Relaxed structures from a DFT study of CH3N(CH3)CHC(CH2)O adsorbed on Cu(111)

They can include metastable forms and reference structures, such as a clean host or a free molecule. Learned potentials proposed many of the starting structures, and made any amorphous part.

A slab (C5Cu64H9NO), relaxed in rev-vdW-DF2 with the first 32 atoms held:
80
Lattice="10.2041 0 0 -5.102 8.837 0 0 0 22.5" pbc="T T F"
Cu 1.276 0.736 6
Cu 3.826 0.736 6
Cu 6.378 0.736 6
Cu 8.929 0.736 6
Cu 0 2.946 6
Cu 2.551 2.946 6
Cu 5.102 2.946 6
Cu 7.653 2.946 6
Cu -1.276 5.155 6
Cu 1.275 5.155 6
Cu 3.826 5.155 6
Cu 6.378 5.155 6
Cu -2.551 7.364 6
Cu 0 7.364 6
Cu 2.551 7.364 6
Cu 5.102 7.364 6
Cu 0 0 8.083
Cu 2.551 0 8.083
Cu 5.102 0 8.083
Cu 7.653 0 8.083
Cu -1.276 2.209 8.083
Cu 1.275 2.209 8.083
Cu 3.826 2.209 8.083
Cu 6.378 2.209 8.083
Cu -2.551 4.418 8.083
Cu 0 4.418 8.083
Cu 2.551 4.418 8.083
Cu 5.102 4.418 8.083
Cu -3.827 6.628 8.083
Cu -1.276 6.628 8.083
Cu 1.276 6.628 8.083
Cu 3.826 6.628 8.083
Cu -0.029 1.489 10.15
Cu 7.615 1.49 10.125
Cu 3.793 3.708 10.126
Cu 6.354 3.71 10.119
Cu -2.569 5.919 10.13
Cu 5.082 5.915 10.126
Cu 1.241 8.101 10.137
Cu 3.794 8.107 10.134
Cu 2.526 1.496 10.21
Cu 5.045 1.479 10.17
Cu -1.289 3.689 10.15
Cu 1.255 3.685 10.202
Cu -0.009 5.885 10.164
Cu 2.499 5.89 10.171
Cu -3.857 8.142 10.166
Cu -1.308 8.139 10.174
Cu 5.126 3 12.15
Cu 1.184 0.726 12.23
Cu 6.337 0.737 12.172
Cu 8.819 0.712 12.165
Cu -0.148 2.936 12.219
Cu 2.674 3.03 12.216
Cu 7.583 2.958 12.186
Cu -1.338 5.175 12.19
Cu 3.844 5.238 12.165
Cu 6.354 5.19 12.201
Cu -2.598 7.366 12.195
Cu -0.035 7.361 12.195
Cu 2.496 7.376 12.202
Cu 5.054 7.386 12.198
Cu 3.785 0.704 12.359
Cu 1.24 5.149 12.367
O 0.806 2.027 13.88
C 1.753 2.907 14.2
C 1.38 4.327 14.275
C 3.104 2.517 14.378
N 3.574 1.151 14.497
H 5.598 1.79 14.541
H 0.367 4.458 14.677
H 3.785 3.268 14.783
H 2.112 4.961 14.792
H 1.688 0.236 14.876
H 5.315 0.113 15.083
C 4.918 1.137 15.11
C 2.697 0.259 15.295
H -1.975 8.086 15.269
H 4.868 1.489 16.158
H 2.648 0.617 16.34

A slab (C5Cu64H9NO), relaxed in rev-vdW-DF2 with the first 32 atoms held:
80
Lattice="10.2041 0 0 -5.102 8.837 0 0 0 22.5" pbc="T T F"
Cu 1.276 0.736 6
Cu 3.826 0.736 6
Cu 6.378 0.736 6
Cu 8.929 0.736 6
Cu 0 2.946 6
Cu 2.551 2.946 6
Cu 5.102 2.946 6
Cu 7.653 2.946 6
Cu -1.276 5.155 6
Cu 1.275 5.155 6
Cu 3.826 5.155 6
Cu 6.378 5.155 6
Cu -2.551 7.364 6
Cu 0 7.364 6
Cu 2.551 7.364 6
Cu 5.102 7.364 6
Cu 0 0 8.083
Cu 2.551 0 8.083
Cu 5.102 0 8.083
Cu 7.653 0 8.083
Cu -1.276 2.209 8.083
Cu 1.275 2.209 8.083
Cu 3.826 2.209 8.083
Cu 6.378 2.209 8.083
Cu -2.551 4.418 8.083
Cu 0 4.418 8.083
Cu 2.551 4.418 8.083
Cu 5.102 4.418 8.083
Cu -3.827 6.628 8.083
Cu -1.276 6.628 8.083
Cu 1.276 6.628 8.083
Cu 3.826 6.628 8.083
Cu -0.018 1.491 10.135
Cu 2.518 1.483 10.132
Cu 5.06 1.497 10.131
Cu 7.627 1.48 10.134
Cu -1.297 3.697 10.139
Cu 6.346 3.693 10.124
Cu -2.573 5.909 10.128
Cu -1.3 8.116 10.139
Cu 1.245 8.118 10.134
Cu 1.252 3.711 10.154
Cu 3.79 3.728 10.167
Cu 0.004 5.902 10.171
Cu 2.515 5.908 10.227
Cu 5.052 5.922 10.191
Cu -3.885 8.097 10.178
Cu 3.807 8.102 10.183
Cu 6.393 5.141 12.14
Cu 1.247 0.749 12.202
Cu 3.789 0.754 12.205
Cu 6.319 0.827 12.168
Cu 8.913 0.806 12.179
Cu -0.047 2.938 12.198
Cu 2.522 2.909 12.177
Cu 5.074 2.961 12.194
Cu 7.627 2.969 12.202
Cu -1.308 5.168 12.187
Cu -2.563 7.385 12.179
Cu -0.055 7.397 12.196
Cu 2.49 7.527 12.175
Cu 1.205 5.065 12.319
Cu 3.839 5.139 12.303
Cu 5.095 7.396 12.387
O 1.991 7.313 14.094
C 3.817 5.776 14.322
C 2.397 6.088 14.297
C 1.419 5.028 14.386
H 6.366 5.377 14.414
N 4.82 6.837 14.474
H 1.763 4.061 14.767
H 0.451 5.347 14.784
H 4.079 4.86 14.868
C 6.06 6.248 15.019
H -3.339 6.995 14.994
H 3.564 8.484 14.973
C 4.445 7.97 15.362
H -4.905 8.659 15.4
H 5.897 5.911 16.061
H 4.227 7.594 16.38

A slab (C5Cu64H9NO), relaxed in rev-vdW-DF2 with the first 32 atoms held:
80
Lattice="10.2041 0 0 -5.102 8.837 0 0 0 22.5" pbc="T T F"
Cu 1.276 0.736 6
Cu 3.826 0.736 6
Cu 6.378 0.736 6
Cu 8.929 0.736 6
Cu 0 2.946 6
Cu 2.551 2.946 6
Cu 5.102 2.946 6
Cu 7.653 2.946 6
Cu -1.276 5.155 6
Cu 1.275 5.155 6
Cu 3.826 5.155 6
Cu 6.378 5.155 6
Cu -2.551 7.364 6
Cu 0 7.364 6
Cu 2.551 7.364 6
Cu 5.102 7.364 6
Cu 0 0 8.083
Cu 2.551 0 8.083
Cu 5.102 0 8.083
Cu 7.653 0 8.083
Cu -1.276 2.209 8.083
Cu 1.275 2.209 8.083
Cu 3.826 2.209 8.083
Cu 6.378 2.209 8.083
Cu -2.551 4.418 8.083
Cu 0 4.418 8.083
Cu 2.551 4.418 8.083
Cu 5.102 4.418 8.083
Cu -3.827 6.628 8.083
Cu -1.276 6.628 8.083
Cu 1.276 6.628 8.083
Cu 3.826 6.628 8.083
Cu 2.521 1.491 10.134
Cu -1.303 3.699 10.136
Cu 1.245 3.695 10.132
Cu 3.792 3.696 10.132
Cu 6.345 3.696 10.138
Cu -2.582 5.911 10.144
Cu -0.027 5.911 10.144
Cu 5.068 5.911 10.139
Cu -3.86 8.119 10.129
Cu -1.302 8.121 10.138
Cu -0.051 1.481 10.156
Cu 5.089 1.483 10.152
Cu 7.617 1.476 10.195
Cu 2.517 5.929 10.167
Cu 1.259 8.133 10.211
Cu 3.773 8.128 10.208
Cu 1.254 0.76 12.18
Cu 3.77 0.758 12.188
Cu -0.031 2.978 12.19
Cu 2.51 2.964 12.2
Cu 5.048 2.998 12.187
Cu 7.624 3.023 12.172
Cu 1.22 5.138 12.193
Cu 3.803 5.146 12.191
Cu -1.318 5.181 12.213
Cu 6.344 5.181 12.207
Cu -2.589 7.387 12.205
Cu -0.075 7.362 12.184
Cu 5.102 7.374 12.179
Cu 6.288 0.83 12.302
Cu 8.927 0.793 12.328
Cu 2.517 7.294 12.295
O 2.299 7.567 14.297
C 7.394 0.02 14.407
C 6.167 0.768 14.374
H 5.549 7.53 14.385
H 5.279 0.184 14.636
C 8.637 0.791 14.595
H 1.279 1.231 14.616
H 8.49 1.868 14.719
H 6.175 1.789 14.764
N 9.708 0.333 15.318
C 4.998 7.779 15.334
H 4.123 7.127 15.393
C 0.603 1.258 15.506
H 0.231 2.285 15.616
H 5.686 7.61 16.173
H 1.182 0.974 16.395

A slab (C5Cu64H9NO), relaxed in rev-vdW-DF2 with the first 32 atoms held:
80
Lattice="10.2041 0 0 -5.102 8.837 0 0 0 22.5" pbc="T T F"
Cu 1.276 0.736 6
Cu 3.826 0.736 6
Cu 6.378 0.736 6
Cu 8.929 0.736 6
Cu 0 2.946 6
Cu 2.551 2.946 6
Cu 5.102 2.946 6
Cu 7.653 2.946 6
Cu -1.276 5.155 6
Cu 1.275 5.155 6
Cu 3.826 5.155 6
Cu 6.378 5.155 6
Cu -2.551 7.364 6
Cu 0 7.364 6
Cu 2.551 7.364 6
Cu 5.102 7.364 6
Cu 0 0 8.083
Cu 2.551 0 8.083
Cu 5.102 0 8.083
Cu 7.653 0 8.083
Cu -1.276 2.209 8.083
Cu 1.275 2.209 8.083
Cu 3.826 2.209 8.083
Cu 6.378 2.209 8.083
Cu -2.551 4.418 8.083
Cu 0 4.418 8.083
Cu 2.551 4.418 8.083
Cu 5.102 4.418 8.083
Cu -3.827 6.628 8.083
Cu -1.276 6.628 8.083
Cu 1.276 6.628 8.083
Cu 3.826 6.628 8.083
Cu 5.066 1.491 10.137
Cu 7.617 1.492 10.131
Cu -1.313 3.696 10.133
Cu 1.243 3.696 10.14
Cu 3.793 3.697 10.135
Cu 6.341 3.704 10.132
Cu -0.033 5.91 10.14
Cu 2.519 5.913 10.135
Cu 1.245 8.123 10.138
Cu -0.02 1.479 10.154
Cu 2.5 1.476 10.163
Cu -2.587 5.93 10.17
Cu 5.07 5.932 10.161
Cu -3.858 8.123 10.244
Cu -1.327 8.109 10.17
Cu 3.814 8.116 10.156
Cu 3.817 0.772 12.174
Cu 6.335 0.764 12.208
Cu 8.846 0.775 12.166
Cu -0.055 2.997 12.19
Cu 2.516 2.987 12.191
Cu 5.059 2.968 12.201
Cu 7.605 2.966 12.198
Cu -1.294 5.147 12.192
Cu 1.241 5.175 12.205
Cu 3.77 5.164 12.18
Cu 6.327 5.15 12.172
Cu 0.003 7.378 12.19
Cu 2.499 7.384 12.191
Cu 1.204 0.834 12.302
Cu -2.514 7.33 12.303
Cu 5.009 7.377 12.324
O -2.665 7.643 14.305
C 1.334 0.919 14.379
H 5.875 4.837 14.401
C -3.763 8.32 14.416
H 2.293 1.38 14.63
H 3.261 5.462 14.65
C 5.137 7.661 14.612
H 4.294 8.346 14.732
H 0.456 1.443 14.765
C 5.953 5.444 15.342
N 4.968 6.504 15.323
H -3.239 5.854 15.393
C 3.605 6.056 15.53
H 2.93 6.913 15.644
H 5.744 4.779 16.19
H 3.555 5.42 16.424
